Relaxed crystal structures

Dy5S7 (C2/m), relaxed in r2SCAN+rVV10:
{"group": "C2/m", "cell": {"a": 12.764, "b": 3.783, "c": 11.529, "beta": 104.72}, "sites": [["Dy", "2a", 0, 0, 0], ["Dy", "4i", 0.1121, 0, 0.4214], ["Dy", "4i", 0.3003, 0, 0.1884], ["S", "2d", 0, 0.5, 0.5], ["S", "4i", 0.041, 0, 0.7848], ["S", "4i", 0.2591, 0, 0.6479], ["S", "4i", 0.3407, 0, 0.9486]]}

DyNiAl2 (Cmcm), relaxed in r2SCAN+rVV10:
{"group": "Cmcm", "cell": {"a": 4.023, "b": 10.173, "c": 6.807}, "sites": [["Dy", "4c", 0, 0.4399, 0.25], ["Ni", "4c", 0, 0.7152, 0.25], ["Al", "8f", 0, 0.1596, 0.0547]]}

Dy3ScAlS7 (P63), relaxed in r2SCAN+rVV10:
{"group": "P6_3", "cell": {"a": 9.69, "c": 6.136}, "sites": [["Dy", "6c", 0.3847, 0.2335, 0.25], ["Sc", "2a", 0, 0, 0.0891], ["Al", "2b", "2/3", "1/3", 0.6732], ["S", "6c", 0.1069, 0.2459, 0.3417], ["S", "6c", 0.5174, 0.0931, 0.5188], ["S", "2b", "2/3", "1/3", 0.0365]]}

Dy3BeZrS7 (P63), relaxed in r2SCAN+rVV10:
{"group": "P6_3", "cell": {"a": 9.736, "c": 6.016}, "sites": [["Dy", "6c", 0.4019, 0.2503, 0.25], ["Zr", "2a", 0, 0, 0.0835], ["Be", "2b", "2/3", "1/3", 0.6602], ["S", "6c", 0.1082, 0.2485, 0.3374], ["S", "6c", 0.5185, 0.1043, 0.5246], ["S", "2b", "2/3", "1/3", 0.0117]]}

Dy3ScAlS7 (P63), no spin, relaxed in r2SCAN+rVV10:
{"group": "P6_3", "cell": {"a": 10.22, "c": 6.213}, "sites": [["Dy", "6c", 0.4059, 0.2803, 0.25], ["Sc", "2a", 0, 0, 0.2481], ["Al", "2b", "2/3", "1/3", 0.6676], ["S", "6c", 0.1735, 0.2256, 0.4989], ["S", "6c", 0.4918, 0.1146, 0.5111], ["S", "2b", "2/3", "1/3", 0.0249]]}

Dy5Se6S (C2/m), relaxed in r2SCAN+rVV10:
{"group": "C2/m", "cell": {"a": 13.18, "b": 3.894, "c": 12.031, "beta": 103.71}, "sites": [["Dy", "2a", 0, 0, 0], ["Dy", "4i", 0.1086, 0, 0.4271], ["Dy", "4i", 0.2986, 0, 0.189], ["S", "2d", 0, 0.5, 0.5], ["Se", "4i", 0.0393, 0, 0.7826], ["Se", "4i", 0.2603, 0, 0.6471], ["Se", "4i", 0.3405, 0, 0.9491]]}

Dy4ScS7 (C2/m), relaxed in r2SCAN+rVV10:
{"group": "C2/m", "cell": {"a": 12.502, "b": 3.753, "c": 11.461, "beta": 104.31}, "sites": [["Sc", "2a", 0, 0, 0], ["Dy", "4i", 0.1121, 0, 0.418], ["Dy", "4i", 0.2995, 0, 0.1832], ["S", "2d", 0, 0.5, 0.5], ["S", "4i", 0.0372, 0, 0.7928], ["S", "4i", 0.2558, 0, 0.6491], ["S", "4i", 0.3479, 0, 0.951]]}

Dy3MgThS7 (Cm), relaxed in PBEsol:
{"group": "Cm", "cell": {"a": 12.503, "b": 3.794, "c": 11.322, "beta": 105.32}, "sites": [["Mg", "2a", 0, 0, 0], ["Dy", "2a", 0.1072, 0, 0.4297], ["Dy", "2a", 0.8845, 0, 0.5906], ["Th", "2a", 0.3054, 0, 0.2056], ["Dy", "2a", 0.704, 0, 0.8311], ["S", "2a", -0.0247, 0.5, 0.4817], ["S", "2a", 0.0413, 0, 0.7974], ["S", "2a", 0.9694, 0, 0.21], ["S", "2a", 0.2543, 0, 0.6588], ["S", "2a", 0.7332, 0, 0.3616], ["S", "2a", 0.3483, 0, 0.9637], ["S", "2a", 0.6558, 0, 0.0583]]}

Dy10Se11S3 (P2/m), relaxed in r2SCAN+rVV10:
{"group": "P2/m", "cell": {"a": 13.113, "b": 3.885, "c": 12.052, "beta": 104.32}, "sites": [["Dy", "1a", 0, 0, 0], ["Dy", "1e", 0.5, 0.5, 0], ["Dy", "2m", 0.29, 0, 0.1768], ["Dy", "2n", 0.802, 0.5, 0.1879], ["Dy", "2m", 0.1163, 0, 0.424], ["Dy", "2n", 0.6061, 0.5, 0.4238], ["S", "1g", 0.5, 0, 0.5], ["S", "2n", 0.1547, 0.5, 0.0472], ["Se", "1f", 0, 0.5, 0.5], ["Se", "2m", 0.3382, 0, 0.9475], ["Se", "2m", 0.0359, 0, 0.7833], ["Se", "2n", 0.5438, 0.5, 0.786], ["Se", "2m", 0.2614, 0, 0.6482], ["Se", "2n", 0.7567, 0.5, 0.6504]]}

Dy6MgSc2HfSe11S3 (P2/m), relaxed in r2SCAN+rVV10:
{"group": "P2/m", "cell": {"a": 12.685, "b": 3.819, "c": 11.878, "beta": 104.56}, "sites": [["Hf", "1a", 0, 0, 0], ["Mg", "1e", 0.5, 0.5, 0], ["Dy", "2m", 0.2955, 0, 0.1799], ["Dy", "2n", 0.7929, 0.5, 0.1917], ["Dy", "2m", 0.1218, 0, 0.4253], ["Sc", "2n", 0.596, 0.5, 0.4224], ["S", "1g", 0.5, 0, 0.5], ["S", "2n", 0.1446, 0.5, 0.0507], ["Se", "1f", 0, 0.5, 0.5], ["Se", "2m", 0.3412, 0, 0.9535], ["Se", "2m", 0.0352, 0, 0.7901], ["Se", "2n", 0.5332, 0.5, 0.7899], ["Se", "2m", 0.2716, 0, 0.6463], ["Se", "2n", 0.7472, 0.5, 0.6461]]}

Dy6MgSc2HfS14 (P2/m), relaxed in r2SCAN+rVV10:
{"group": "P2/m", "cell": {"a": 12.301, "b": 3.718, "c": 11.308, "beta": 104.51}, "sites": [["Hf", "1a", 0, 0, 0], ["Mg", "1e", 0.5, 0.5, 0], ["Dy", "2m", 0.3103, 0, 0.1918], ["Dy", "2n", 0.7905, 0.5, 0.1875], ["Dy", "2m", 0.1181, 0, 0.4226], ["Sc", "2n", 0.6045, 0.5, 0.4211], ["S", "1g", 0.5, 0, 0.5], ["S", "2n", 0.1506, 0.5, 0.0544], ["S", "1f", 0, 0.5, 0.5], ["S", "2m", 0.3445, 0, 0.9565], ["S", "2m", 0.0398, 0, 0.7921], ["S", "2n", 0.526, 0.5, 0.7875], ["S", "2m", 0.2679, 0, 0.6462], ["S", "2n", 0.7489, 0.5, 0.6437]]}

Dy6MgSc2HfS14 (P2/m), relaxed in r2SCAN+rVV10:
{"group": "P2/m", "cell": {"a": 12.422, "b": 3.813, "c": 11.531, "beta": 92.36}, "sites": [["Hf", "1a", 0, 0, 0], ["Mg", "1e", 0.5, 0.5, 0], ["Dy", "2m", 0.2776, 0, 0.1522], ["Dy", "2n", 0.7752, 0.5, 0.1473], ["Dy", "2m", 0.8602, 0, 0.4248], ["Sc", "2n", 0.3708, 0.5, 0.4271], ["S", "2n", 0.1314, 0.5, 0.0694], ["S", "2m", 0.6357, 0, 0.0632], ["S", "2n", 0.4207, 0.5, 0.2085], ["S", "2m", 0.9244, 0, 0.2012], ["S", "2n", 0.7148, 0.5, 0.3656], ["S", "2m", 0.2349, 0, 0.3732], ["S", "1f", 0, 0.5, 0.5], ["S", "1g", 0.5, 0, 0.5]]}

Dy6MgSc2HfS14 (Pm), relaxed in r2SCAN+rVV10:
{"group": "Pm", "cell": {"a": 12.324, "b": 3.724, "c": 11.307, "beta": 104.71}, "sites": [["Sc", "1a", 0, 0, 0], ["Mg", "1b", 0.5018, 0.5, 0.0021], ["Dy", "1a", 0.3036, 0, 0.1892], ["Dy", "1a", 0.6916, 0, 0.8167], ["Dy", "1b", 0.7967, 0.5, 0.1868], ["Dy", "1b", 0.2102, 0.5, 0.8187], ["Dy", "1a", 0.1161, 0, 0.4232], ["Dy", "1a", 0.8845, 0, 0.5833], ["Hf", "1b", 0.6027, 0.5, 0.4238], ["Sc", "1b", 0.3949, 0.5, 0.5802], ["S", "1a", 0.5002, 0, 0.5017], ["S", "1b", -0.0073, 0.5, 0.4933], ["S", "1b", 0.1527, 0.5, 0.0539], ["S", "1b", 0.847, 0.5, 0.948], ["S", "1a", 0.3494, 0, 0.9601], ["S", "1a", 0.6541, 0, 0.0498], ["S", "1a", 0.0427, 0, 0.7916], ["S", "1a", 0.9608, 0, 0.2096], ["S", "1b", 0.527, 0.5, 0.7886], ["S", "1b", 0.4732, 0.5, 0.2179], ["S", "1a", 0.2678, 0, 0.6473], ["S", "1a", 0.7277, 0, 0.359], ["S", "1b", 0.7457, 0.5, 0.6432], ["S", "1b", 0.251, 0.5, 0.3585]]}
